Relaxed structures from a DFT study of interstitial Na at the I1 stacking fault on (0001) in ZnO (P63mc)

They can include metastable forms and reference structures, such as a clean host or a free molecule. Learned potentials proposed many of the starting structures, and made any amorphous part.

A guest at one site (NaO108Zn108, charge +1), relaxed in r2SCAN:
217
Lattice="9.7068 -5.6042 0 0 11.2085 0 -1.6178 0.934 23.4646" pbc="T T T"
Na 1.618 0.935 0.871
O 3.24 -0.002 1.928
O 1.618 2.809 1.927
O -0.005 11.207 1.927
O 4.852 -2.801 1.962
O 8.07 -2.79 1.963
O 6.47 0.002 1.962
O 4.872 2.814 1.963
O 8.091 2.803 1.962
O -0.001 5.604 1.962
O 3.236 5.604 1.962
O 6.472 5.606 1.962
O 1.618 8.386 1.963
Zn 4.853 -0.933 2.606
Zn 8.086 -0.924 2.612
Zn 6.48 1.867 2.612
Zn 1.618 4.672 2.606
Zn 4.856 4.68 2.612
Zn 8.088 4.671 2.606
Zn -0.006 7.466 2.612
Zn 3.242 7.466 2.612
Zn 6.462 7.471 2.612
Zn -0.067 1.908 2.665
Zn 3.303 1.908 2.666
Zn 1.617 10.198 2.666
O 6.472 -3.736 4.579
O 4.852 -0.932 4.573
O 8.09 -0.934 4.579
O -0.002 1.87 4.601
O 3.238 1.87 4.601
O 6.471 1.868 4.579
O 1.618 4.668 4.573
O 4.853 4.67 4.579
O 8.092 4.672 4.573
O 0.001 7.474 4.579
O 3.236 7.474 4.579
O 1.618 10.273 4.601
Zn 4.854 -2.801 5.222
Zn 8.076 -2.794 5.239
Zn 3.244 -0.004 5.238
Zn 6.471 0 5.222
Zn 1.618 2.812 5.238
Zn 4.867 2.81 5.239
Zn 8.09 2.803 5.222
Zn 0.001 5.604 5.222
Zn 3.236 5.605 5.222
Zn 6.472 5.604 5.222
Zn 1.618 8.392 5.239
Zn -0.007 11.204 5.238
O 4.854 -2.802 7.19
O 8.089 -2.802 7.2
O 0 -0.001 7.199
O 3.237 0 7.2
O 6.471 -0.001 7.19
O 1.619 2.803 7.199
O 4.855 2.803 7.201
O 8.09 2.802 7.19
O 0.001 5.604 7.19
O 3.236 5.604 7.19
O 6.473 5.604 7.19
O 1.619 8.405 7.201
Zn 1.618 -0.935 7.838
Zn 4.857 -0.936 7.835
Zn 8.09 -0.931 7.833
Zn 0 1.868 7.836
Zn 3.237 1.869 7.838
Zn 6.475 1.866 7.833
Zn 1.619 4.673 7.835
Zn 4.854 4.673 7.834
Zn 8.087 4.668 7.835
Zn -0.002 7.47 7.833
Zn 3.239 7.471 7.833
Zn 6.47 7.47 7.833
O 6.472 -3.736 9.803
O 1.618 -0.935 9.806
O 4.854 -0.934 9.804
O 8.09 -0.934 9.803
O 0.001 1.868 9.804
O 3.237 1.868 9.806
O 6.473 1.867 9.803
O 1.62 4.67 9.804
O 4.856 4.671 9.803
O 8.09 4.669 9.804
O 0.001 7.47 9.803
O 3.238 7.471 9.803
Zn 4.855 -2.803 10.437
Zn 8.09 -2.802 10.436
Zn 0.001 0 10.438
Zn 3.236 0 10.438
Zn 6.472 0 10.437
Zn 1.618 2.802 10.438
Zn 4.856 2.803 10.436
Zn 8.091 2.801 10.437
Zn 0.001 5.602 10.437
Zn 3.237 5.604 10.437
Zn 6.474 5.605 10.438
Zn 1.619 8.404 10.436
O 4.854 -2.803 12.416
O 8.092 -2.804 12.415
O 0.001 0.003 12.416
O 3.234 0.001 12.417
O 6.472 -0.001 12.416
O 1.616 2.8 12.416
O 4.854 2.802 12.415
O 8.09 2.802 12.416
O 0.001 5.601 12.416
O 3.236 5.603 12.416
O 6.475 5.605 12.416
O 1.618 8.406 12.415
Zn 8.091 -4.669 13.047
Zn 3.236 -1.867 13.039
Zn 6.475 -1.87 13.038
Zn 1.617 0.934 13.047
Zn 4.853 0.933 13.039
Zn 8.091 0.933 13.039
Zn 0 3.734 13.047
Zn 3.233 3.734 13.038
Zn 6.472 3.737 13.039
Zn 1.617 6.537 13.039
Zn 4.855 6.537 13.039
Zn 0.001 9.344 13.038
O 8.091 -4.669 15.027
O 3.238 -1.866 15.018
O 6.48 -1.873 15.016
O 1.616 0.935 15.027
O 4.853 0.931 15.018
O 8.093 0.934 15.019
O 0 3.733 15.027
O 3.228 3.731 15.016
O 6.47 3.738 15.019
O 1.615 6.538 15.019
O 4.855 6.535 15.019
O 0.001 9.349 15.016
Zn 4.858 -2.802 15.626
Zn 3.234 0.001 15.641
Zn 6.473 -0.004 15.626
Zn 4.85 2.802 15.626
Zn 8.092 2.805 15.626
Zn 0.001 5.601 15.642
Zn 3.234 5.6 15.626
Zn 6.474 5.605 15.642
Zn 1.616 8.409 15.626
Zn 8.092 -2.804 15.652
Zn 0 0.003 15.652
Zn 1.616 2.8 15.652
O 4.863 -2.8 17.608
O 8.095 -2.805 17.639
O 0 0.007 17.638
O 3.232 0.002 17.627
O 6.475 -0.009 17.608
O 1.612 2.799 17.638
O 4.845 2.804 17.608
O 8.096 2.809 17.607
O 0 5.6 17.628
O 3.233 5.596 17.607
O 6.475 5.607 17.628
O 1.612 8.414 17.607
Zn 6.474 -1.869 18.24
Zn 4.864 0.936 18.21
Zn 8.083 0.942 18.21
Zn 3.233 3.735 18.24
Zn 6.468 3.727 18.21
Zn 1.625 6.546 18.21
Zn 4.844 6.54 18.21
Zn 0.001 9.344 18.24
Zn 3.24 9.331 18.21
Zn 8.089 -4.67 18.255
Zn 1.619 0.934 18.255
Zn 0.001 3.737 18.256
O 6.484 -1.875 20.23
O 4.881 0.934 20.193
O 8.076 0.959 20.193
O 3.223 3.729 20.23
O 6.457 3.713 20.193
O 4.826 6.538 20.193
O 1.631 6.563 20.193
O 3.25 9.318 20.193
O 0 9.356 20.23
O 1.631 0.927 20.257
O 0 3.752 20.257
O 8.076 6.531 20.257
Zn 3.282 -0.026 20.757
Zn 6.486 -0.001 20.829
Zn 4.844 2.79 20.829
Zn 8.083 2.817 20.828
Zn 3.22 5.603 20.829
Zn 6.424 5.578 20.757
Zn 0 5.659 20.757
Zn 1.624 8.421 20.829
Zn 4.863 8.395 20.829
Zn 8.092 -2.803 20.859
Zn 0 0.004 20.859
Zn 1.615 2.801 20.859
O 6.323 5.52 22.75
O 0 5.776 22.75
O 3.384 -0.085 22.75
O 6.526 -0.018 22.815
O 4.809 2.765 22.815
O 8.079 2.86 22.815
O 3.181 5.586 22.815
O 4.898 8.37 22.815
O 1.629 8.465 22.815
O 0 0.067 22.87
O -1.56 2.77 22.869
O 1.561 2.77 22.87
Zn 1.839 0.807 23.315
Zn 0.001 3.993 23.314
Zn 7.868 6.412 23.314
Zn 6.499 -1.883 23.451
Zn 4.927 0.914 23.458
Zn 8.07 1.009 23.458
Zn 3.208 3.721 23.451
Zn 6.417 3.684 23.458
Zn 4.78 6.519 23.458
Zn 1.637 6.613 23.458
Zn 3.29 9.288 23.458
Zn 0 9.373 23.451

A guest at one site (NaO108Zn108, charge +1), relaxed in r2SCAN:
217
Lattice="9.7068 -5.6042 0 0 11.2085 0 -1.6178 0.934 23.4646" pbc="T T T"
Zn 8.088 -2.801 -0.001
Zn 6.481 0.002 0.005
Zn 9.7 0.008 0.005
Zn 4.854 2.803 -0.001
Zn 8.086 2.793 0.005
Zn 3.242 5.612 0.005
Zn 6.462 5.606 0.005
Zn 1.618 8.406 -0.001
Zn 4.857 8.398 0.005
Zn 3.303 -0.038 0.059
Zn 1.618 2.88 0.059
Zn 9.639 5.566 0.059
O 4.853 -2.801 1.972
O 8.091 -2.803 1.966
O 3.237 -0.001 1.994
O 6.47 0 1.972
O 1.618 2.805 1.994
O 4.851 2.801 1.966
O 8.089 2.803 1.972
O 0 5.604 1.972
O 3.235 5.604 1.972
O 6.472 5.605 1.972
O 1.618 8.409 1.966
O -0.002 11.208 1.994
Zn 6.472 -3.736 2.614
Zn 4.867 -0.941 2.632
Zn 8.089 -0.934 2.614
Zn -0.008 1.873 2.63
Zn 3.243 1.873 2.631
Zn 6.471 1.869 2.614
Zn 1.618 4.686 2.631
Zn 4.853 4.67 2.614
Zn 8.076 4.663 2.631
Zn 0 7.473 2.614
Zn 3.235 7.473 2.614
Zn 1.618 10.266 2.631
O 6.472 -3.735 4.582
O 1.618 -0.934 4.592
O 4.854 -0.934 4.593
O 8.089 -0.934 4.582
O 0 1.869 4.591
O 3.236 1.869 4.592
O 6.471 1.869 4.582
O 1.618 4.672 4.593
O 4.854 4.67 4.582
O 8.088 4.67 4.593
O 0.001 7.473 4.582
O 3.235 7.473 4.582
Zn 8.087 -2.8 5.226
Zn -0.001 0 5.23
Zn 3.236 0 5.23
Zn 6.474 0.002 5.225
Zn 1.617 2.803 5.23
Zn 4.856 2.804 5.227
Zn 8.089 2.799 5.225
Zn -0.003 5.606 5.225
Zn 3.239 5.606 5.225
Zn 6.469 5.607 5.225
Zn 1.618 8.403 5.227
Zn 4.853 8.403 5.225
O 4.853 -2.803 7.195
O 8.089 -2.802 7.195
O 0 0.001 7.198
O 3.235 0.001 7.199
O 6.472 0.001 7.195
O 1.617 2.802 7.198
O 4.854 2.803 7.196
O 8.089 2.801 7.195
O -0.001 5.604 7.195
O 3.236 5.605 7.195
O 6.471 5.605 7.195
O 1.618 8.406 7.196
Zn 6.472 -3.735 7.828
Zn 4.854 -0.934 7.826
Zn 8.089 -0.935 7.828
Zn -0.001 1.869 7.832
Zn 3.235 1.87 7.828
Zn 6.471 1.868 7.828
Zn 1.618 4.671 7.827
Zn 4.854 4.671 7.827
Zn 8.089 4.67 7.826
Zn 0 7.471 7.827
Zn 3.236 7.472 7.828
Zn 1.617 10.274 7.828
O 6.472 -3.733 9.802
O 4.851 -0.932 9.8
O 8.087 -0.936 9.802
O 0 1.868 9.806
O 3.235 1.871 9.802
O 6.471 1.868 9.802
O 1.62 4.668 9.801
O 4.856 4.672 9.801
O 8.092 4.67 9.801
O 0 7.469 9.801
O 3.236 7.472 9.802
O 1.615 10.274 9.802
Zn 4.854 -2.8 10.426
Zn 8.09 -2.802 10.435
Zn 0 0.001 10.434
Zn 3.232 0.002 10.424
Zn 6.47 -0.001 10.426
Zn 1.617 2.802 10.434
Zn 4.853 2.804 10.426
Zn 8.091 2.802 10.426
Zn 0 5.6 10.424
Zn 3.237 5.603 10.426
Zn 6.475 5.607 10.424
Zn 1.616 8.406 10.426
O 4.854 -2.799 12.411
O 8.09 -2.803 12.419
O 0 0.002 12.419
O 3.228 0.005 12.408
O 6.469 -0.002 12.411
O 1.616 2.801 12.419
O 4.852 2.805 12.411
O 8.092 2.802 12.411
O 0 5.595 12.408
O 3.238 5.602 12.411
O 6.479 5.609 12.408
O 1.615 8.406 12.411
Zn 8.092 -4.669 13.045
Zn 3.234 -1.864 13.019
Zn 6.473 -1.869 13.035
Zn 1.615 0.936 13.044
Zn 4.849 0.934 13.019
Zn 8.092 0.93 13.019
Zn 0 3.733 13.045
Zn 3.233 3.735 13.034
Zn 6.473 3.74 13.019
Zn 1.615 6.535 13.019
Zn 4.858 6.538 13.019
Zn 0 9.343 13.034
O 8.094 -4.667 15.031
O 3.232 -1.859 15.001
O 6.474 -1.87 15.021
O 1.612 0.937 15.031
O 4.844 0.933 15.001
O 8.095 0.927 15.001
O 0 3.73 15.031
O 3.232 3.734 15.021
O 6.474 3.745 15.001
O 1.612 6.531 15.001
O 4.862 6.537 15.001
O 0 9.345 15.021
Zn 8.088 -2.802 15.648
Zn 0 0 15.648
Zn 3.233 0.002 15.634
Zn 6.467 0.01 15.604
Zn 1.618 2.802 15.648
Zn 4.863 2.8 15.604
Zn 8.082 2.794 15.604
Zn 0 5.601 15.634
Zn 3.239 5.614 15.604
Zn 6.473 5.606 15.634
Zn 1.624 8.399 15.604
Zn 4.843 8.405 15.604
O 3.223 0.008 17.623
O 6.457 0.023 17.587
O 4.88 2.803 17.587
O 8.076 2.779 17.587
O 0 5.59 17.624
O 3.25 5.628 17.587
O 6.484 5.612 17.624
O 1.631 8.383 17.587
O 4.826 8.407 17.587
O 8.076 -2.794 17.65
O 1.631 2.81 17.65
O 0 11.194 17.65
Zn 6.424 -1.841 18.151
Zn 4.844 0.947 18.222
Zn 8.083 0.92 18.222
Zn 6.486 3.738 18.222
Zn 3.282 3.763 18.151
Zn 1.624 6.525 18.222
Zn 4.862 6.551 18.222
Zn 0 9.287 18.151
Zn 3.22 9.343 18.222
Zn 8.092 -4.668 18.253
Zn 1.614 0.936 18.253
Zn 0 3.732 18.253
O 6.323 -1.782 20.144
O 3.383 3.822 20.144
O 0 9.17 20.144
O 8.078 0.878 20.208
O 4.809 0.972 20.208
O 6.525 3.756 20.208
O 1.628 6.482 20.208
O 4.897 6.576 20.208
O 3.181 9.36 20.208
O 8.146 -4.637 20.263
O 1.56 0.967 20.263
O 0 3.67 20.263
Zn 7.868 -2.674 20.709
Zn 1.839 2.93 20.709
Zn 0 10.954 20.709
Zn 3.208 0.016 20.844
Zn 0 5.573 20.844
Zn 6.498 5.62 20.844
Zn 6.417 0.053 20.852
Zn 8.07 2.729 20.852
Zn 4.926 2.823 20.852
Zn 3.289 5.658 20.852
Zn 1.636 8.333 20.852
Zn 4.78 8.427 20.852
Na 0 1.868 21.73
O 4.854 -2.803 22.82
O 8.084 -2.799 22.786
O 3.254 -0.01 22.82
O 6.473 0 22.82
O 1.623 2.805 22.786
O 4.852 2.801 22.82
O 8.088 2.804 22.82
O 0 5.626 22.82
O 3.234 5.604 22.82
O 6.452 5.594 22.821
O 1.618 8.408 22.82
O 0 11.203 22.786

A guest at one site (NaO108Zn108, charge +1), relaxed in r2SCAN:
217
Lattice="9.7068 -5.6042 0 0 11.2085 0 -1.6178 0.934 23.4646" pbc="T T T"
Zn 0.001 0.001 0.001
Zn 3.235 0.002 -0.001
Zn 1.618 2.803 0.001
O 4.856 -2.799 1.971
O 8.096 -2.805 1.973
O 0.001 0.002 1.981
O 3.234 0.002 1.979
O 6.471 -0.002 1.971
O 1.618 2.802 1.981
O 4.846 2.799 1.97
O 8.088 2.806 1.975
O 0.003 5.606 1.973
O 3.233 5.605 1.975
O 6.472 5.602 1.973
O 1.618 8.416 1.97
Zn 6.475 -3.735 2.58
Zn 1.618 -0.93 2.603
Zn 4.852 -0.932 2.593
Zn 8.091 -0.936 2.58
Zn 0.003 1.867 2.604
Zn 3.234 1.868 2.603
Zn 6.467 1.869 2.578
Zn 1.618 4.669 2.596
Zn 4.852 4.667 2.58
Zn 8.091 4.673 2.596
Zn 0.003 7.476 2.58
Zn 3.234 7.477 2.578
O 6.479 -3.735 4.561
O 1.618 -0.927 4.59
O 4.852 -0.932 4.579
O 8.093 -0.94 4.561
O 0.005 1.866 4.591
O 3.23 1.866 4.59
O 6.463 1.87 4.56
O 1.618 4.669 4.582
O 4.85 4.664 4.561
O 8.091 4.672 4.582
O 0.005 7.48 4.561
O 3.231 7.48 4.56
Zn 8.09 -2.802 5.19
Zn -0.001 0 5.204
Zn 3.238 0 5.202
Zn 6.481 0.003 5.164
Zn 1.618 2.805 5.204
Zn 4.852 2.802 5.19
Zn 8.085 2.793 5.164
Zn -0.007 5.614 5.165
Zn 3.243 5.614 5.164
Zn 6.461 5.607 5.165
Zn 1.618 8.409 5.19
Zn 4.857 8.398 5.164
O 6.499 0 7.148
O 8.074 2.779 7.148
O -0.014 5.63 7.149
O 3.249 5.63 7.148
O 6.443 5.605 7.149
O 4.868 8.383 7.148
O 8.097 -2.806 7.178
O 3.252 -0.009 7.204
O 1.618 2.822 7.205
O 4.845 2.798 7.178
O 1.618 8.417 7.178
O -0.017 11.2 7.205
Zn 4.902 -0.961 7.709
Zn 8.04 4.643 7.709
Zn 1.618 4.727 7.709
Zn 1.618 -0.932 7.798
Zn 8.104 -0.936 7.784
Zn 0.001 1.868 7.798
Zn 3.234 1.868 7.798
Zn 6.461 1.856 7.784
Zn 4.837 4.669 7.784
Zn -0.006 7.488 7.784
Zn 3.241 7.488 7.784
Zn 6.481 7.461 7.784
O 5.016 -1.027 9.706
O 7.926 4.577 9.706
O 1.618 4.859 9.706
O 8.149 -0.953 9.769
O 1.618 -0.878 9.8
O 0.048 1.841 9.8
O 3.188 1.841 9.8
O 6.424 1.827 9.769
O 4.793 4.651 9.769
O 6.518 7.431 9.769
O -0.013 7.535 9.769
O 3.248 7.535 9.769
Zn 3.48 -0.14 10.272
Zn 1.618 3.086 10.272
Zn -0.245 11.068 10.272
Zn 8.117 -2.817 10.411
Zn 6.555 -0.02 10.42
Zn 8.029 2.741 10.42
Zn 4.825 2.787 10.411
Zn 6.388 5.584 10.42
Zn -0.024 5.688 10.42
Zn 3.259 5.688 10.42
Zn 4.913 8.346 10.42
Zn 1.618 8.44 10.411
Na 1.618 0.935 11.087
O 4.855 -2.798 12.391
O 8.096 -2.805 12.389
O 0.039 0.023 12.358
O 3.196 0.023 12.358
O 6.469 -0.002 12.391
O 1.618 2.758 12.358
O 4.846 2.799 12.39
O 8.087 2.806 12.391
O 0.004 5.605 12.391
O 3.232 5.605 12.391
O 6.473 5.602 12.391
O 1.618 8.415 12.39
Zn 8.101 -4.677 13.02
Zn 3.236 -1.853 13.021
Zn 6.481 -1.873 13.036
Zn 4.842 0.927 13.021
Zn 8.089 0.935 13.041
Zn 0.013 3.731 13.02
Zn 3.223 3.731 13.021
Zn 6.461 3.731 13.036
Zn 4.853 6.539 13.041
Zn 1.618 6.55 13.036
Zn -0.001 9.355 13.021
Zn 1.618 0.935 13.365
O 8.097 -4.674 14.995
O 3.236 -1.858 14.995
O 6.474 -1.869 15.004
O 4.845 0.93 14.995
O 8.089 0.935 15.004
O 0.008 3.733 14.995
O 3.227 3.733 14.995
O 6.468 3.735 15.004
O 1.618 6.543 15.004
O 4.853 6.539 15.004
O 0 9.35 14.995
O 1.618 0.935 15.224
Zn 4.854 -2.802 15.641
Zn 8.093 -2.803 15.641
Zn 6.472 0.001 15.641
Zn 4.849 2.801 15.642
Zn 8.088 2.802 15.641
Zn 0 5.606 15.641
Zn 3.236 5.606 15.641
Zn 6.47 5.605 15.641
Zn 1.618 8.412 15.642
Zn 3.29 -0.031 15.723
Zn 1.618 2.866 15.722
Zn -0.055 11.178 15.722
O 4.852 -2.801 17.611
O 8.089 -2.801 17.612
O 6.471 0.003 17.611
O 4.853 2.803 17.613
O 8.091 2.803 17.611
O -0.001 5.604 17.61
O 3.237 5.604 17.611
O 6.472 5.607 17.61
O 1.618 8.408 17.613
O 3.248 -0.006 17.671
O 1.618 2.817 17.671
O -0.012 11.202 17.671
Zn 6.469 -1.866 18.249
Zn 8.089 0.935 18.25
Zn 6.474 3.739 18.249
Zn 1.618 6.536 18.249
Zn 4.854 6.539 18.25
Zn 8.074 -4.66 18.274
Zn 1.618 0.935 18.268
Zn 4.869 0.944 18.276
Zn -0.015 3.746 18.274
Zn 3.251 3.746 18.276
Zn 0 9.324 18.276
Zn 3.236 9.324 18.276
O 8.084 -4.666 20.24
O 6.472 -1.867 20.222
O 1.618 0.935 20.24
O 4.859 0.937 20.242
O 8.09 0.935 20.222
O -0.005 3.74 20.24
O 3.24 3.74 20.242
O 6.472 3.738 20.221
O 1.618 6.539 20.221
O 4.854 6.539 20.222
O 0 9.336 20.242
O 3.236 9.336 20.242
Zn 4.859 -2.804 20.861
Zn 8.086 -2.799 20.869
Zn -0.002 0.001 20.862
Zn 3.236 0.001 20.861
Zn 6.477 -0.002 20.861
Zn 1.617 2.804 20.862
Zn 4.858 2.806 20.868
Zn 8.084 2.8 20.861
Zn 0 5.61 20.862
Zn 3.236 5.611 20.861
Zn 6.468 5.603 20.862
Zn 1.618 8.402 20.868
O 4.856 -2.802 22.836
O 8.09 -2.802 22.841
O -0.001 0.003 22.837
O 3.235 0.002 22.837
O 6.474 0 22.836
O 1.616 2.803 22.837
O 4.855 2.804 22.841
O 8.088 2.802 22.836
O 0.001 5.604 22.835
O 3.236 5.607 22.836
O 6.472 5.606 22.836
O 1.618 8.406 22.841
Zn 3.238 -1.866 23.456
Zn 6.474 -1.868 23.46
Zn 4.854 0.933 23.456
Zn 3.233 3.737 23.455
Zn 6.473 3.739 23.461
Zn -1.616 6.539 23.459
Zn 1.617 6.538 23.461
Zn 4.855 6.538 23.459
Zn -0.001 9.345 23.455

A guest at one site (NaO108Zn108, charge +1), relaxed in r2SCAN:
217
Lattice="9.7068 -5.6042 0 0 11.2085 0 -1.6178 0.934 23.4646" pbc="T T T"
Zn 8.087 -2.8 0.008
Zn 0 0 0.011
Zn 3.237 0 0.012
Zn 6.475 0.002 0.008
Zn 9.705 0.002 0.007
Zn 1.618 2.803 0.011
Zn 4.857 2.804 0.009
Zn 8.09 2.8 0.008
Zn 3.239 5.606 0.008
Zn 6.47 5.607 0.007
Zn 1.619 8.404 0.009
Zn 4.854 8.403 0.008
O 4.855 -2.803 1.977
O 8.09 -2.802 1.977
O 0.001 0.001 1.979
O 3.236 0.001 1.98
O 6.473 0.001 1.977
O 1.618 2.802 1.979
O 4.855 2.802 1.979
O 8.09 2.802 1.977
O 0 5.604 1.976
O 3.237 5.605 1.977
O 6.472 5.605 1.976
O 1.619 8.407 1.979
Zn 6.474 -3.736 2.61
Zn 1.618 -0.933 2.61
Zn 4.855 -0.934 2.607
Zn 8.091 -0.935 2.61
Zn 0 1.869 2.612
Zn 3.236 1.869 2.61
Zn 6.472 1.868 2.61
Zn 1.618 4.67 2.608
Zn 4.855 4.671 2.608
Zn 8.09 4.671 2.608
Zn 0.001 7.472 2.608
Zn 3.237 7.473 2.61
O 6.476 -3.735 4.584
O 1.617 -0.932 4.584
O 4.853 -0.933 4.582
O 8.091 -0.937 4.584
O 0.001 1.869 4.586
O 3.234 1.869 4.584
O 6.472 1.868 4.585
O 1.618 4.668 4.583
O 4.857 4.672 4.583
O 8.092 4.673 4.583
O 0.001 7.47 4.583
O 3.237 7.473 4.585
Zn 4.858 -2.801 5.204
Zn 8.092 -2.803 5.216
Zn 0.001 0.003 5.215
Zn 3.235 0.001 5.208
Zn 6.473 -0.002 5.204
Zn 1.617 2.802 5.215
Zn 4.852 2.803 5.204
Zn 8.092 2.805 5.204
Zn 0.001 5.602 5.208
Zn 3.236 5.602 5.204
Zn 6.474 5.606 5.208
Zn 1.617 8.409 5.204
O 4.861 -2.801 7.183
O 8.095 -2.804 7.195
O 0.001 0.006 7.194
O 3.234 0.002 7.187
O 6.475 -0.005 7.183
O 1.614 2.8 7.194
O 4.848 2.803 7.183
O 8.094 2.808 7.183
O 0.001 5.601 7.187
O 3.234 5.599 7.183
O 6.475 5.606 7.187
O 1.615 8.412 7.183
Zn 6.475 -3.736 7.81
Zn 1.617 -0.931 7.81
Zn 4.852 -0.932 7.798
Zn 8.092 -0.936 7.81
Zn 0.001 1.868 7.828
Zn 3.234 1.868 7.81
Zn 6.472 1.868 7.779
Zn 1.617 4.668 7.81
Zn 4.857 4.672 7.799
Zn 8.092 4.673 7.81
Zn 0.001 7.47 7.799
Zn 3.237 7.473 7.779
O 6.477 -3.733 9.795
O 1.614 -0.931 9.795
O 4.846 -0.929 9.781
O 8.09 -0.939 9.795
O 0.001 1.869 9.818
O 3.232 1.871 9.795
O 6.472 1.869 9.757
O 1.619 4.665 9.795
O 4.863 4.676 9.781
O 8.095 4.673 9.795
O 0.001 7.463 9.781
O 3.237 7.473 9.757
Zn 8.088 -2.8 10.425
Zn 3.233 0.003 10.411
Zn 6.467 0.009 10.378
Zn 1.621 2.804 10.425
Zn 4.864 2.803 10.378
Zn 8.085 2.794 10.378
Zn 0.001 5.6 10.411
Zn 3.242 5.613 10.378
Zn 6.476 5.607 10.411
Zn 1.624 8.398 10.378
Zn 4.845 8.407 10.378
Zn 0.001 11.206 10.425
O 8.076 -2.793 12.433
O 3.222 0.009 12.406
O 6.456 0.024 12.367
O 1.633 2.811 12.433
O 4.882 2.805 12.367
O 8.077 2.777 12.367
O 0.001 5.588 12.407
O 3.252 5.628 12.367
O 6.487 5.613 12.407
O 1.631 8.381 12.367
O 4.826 8.409 12.367
O 0.001 11.192 12.433
Zn 6.424 -1.84 12.935
Zn 3.285 3.764 12.935
Zn 0.001 9.285 12.935
Zn 8.094 -4.667 13.037
Zn 1.614 0.937 13.037
Zn 4.844 0.948 13.004
Zn 8.083 0.919 13.004
Zn 0.001 3.731 13.037
Zn 6.489 3.739 13.004
Zn 1.625 6.523 13.004
Zn 4.865 6.552 13.004
Zn 3.219 9.343 13.004
O 6.324 -1.782 14.927
O 3.384 3.822 14.927
O 0.001 9.17 14.927
O 8.147 -4.637 15.047
O 8.079 0.877 14.99
O 1.561 0.968 15.047
O 4.81 0.972 14.99
O 0.001 3.67 15.047
O 6.527 3.756 14.99
O 1.629 6.482 14.99
O 4.898 6.576 14.99
O 3.181 9.36 14.99
Zn 7.868 -2.674 15.493
Zn 1.84 2.93 15.493
Zn 0.001 10.953 15.493
Zn 3.209 0.016 15.627
Zn 6.417 0.054 15.634
Zn 8.071 2.729 15.635
Zn 4.928 2.823 15.635
Zn 0.001 5.573 15.627
Zn 6.499 5.62 15.627
Zn 3.291 5.658 15.635
Zn 1.638 8.333 15.635
Zn 4.78 8.427 15.635
Na 0.001 1.868 16.513
O 4.855 -2.803 17.602
O 8.085 -2.799 17.569
O 3.255 -0.01 17.603
O 6.474 0 17.602
O 1.624 2.805 17.569
O 4.853 2.801 17.602
O 8.089 2.804 17.602
O 0.001 5.626 17.603
O 3.235 5.604 17.602
O 6.453 5.594 17.603
O 1.619 8.408 17.602
O 0.001 11.203 17.569
Zn 6.471 -1.867 18.246
Zn 3.237 3.737 18.247
Zn 0.001 9.34 18.247
Zn 1.686 0.896 18.306
Zn 4.863 0.936 18.252
Zn 8.084 0.942 18.252
Zn 6.469 3.728 18.252
Zn 0.001 3.815 18.306
Zn 1.625 6.546 18.252
Zn 4.845 6.541 18.252
Zn 8.022 6.5 18.306
Zn 3.239 9.332 18.252
O 3.236 -1.867 20.219
O 6.474 -1.869 20.213
O 1.62 0.933 20.241
O 4.853 0.935 20.219
O 8.09 0.934 20.219
O 0.001 3.739 20.24
O 3.234 3.735 20.213
O 6.473 3.737 20.219
O 1.618 6.538 20.219
O 4.855 6.539 20.219
O 8.088 6.537 20.24
O 0.001 9.343 20.213
Zn 4.854 -2.801 20.861
Zn 8.082 -2.797 20.877
Zn 3.25 -0.007 20.879
Zn 6.472 0 20.861
Zn 1.626 2.807 20.878
Zn 4.854 2.803 20.862
Zn 8.09 2.803 20.862
Zn 0.001 5.62 20.878
Zn 3.236 5.604 20.862
Zn 6.459 5.597 20.878
Zn 1.618 8.407 20.862
Zn 0.001 11.2 20.878
O 4.855 -2.801 22.828
O 8.089 -2.801 22.838
O 0.001 0 22.839
O 3.238 0 22.84
O 6.472 0 22.828
O 1.619 2.803 22.839
O 4.854 2.803 22.829
O 8.091 2.803 22.829
O 0.001 5.606 22.839
O 3.237 5.604 22.829
O 6.471 5.604 22.839
O 1.618 8.407 22.829
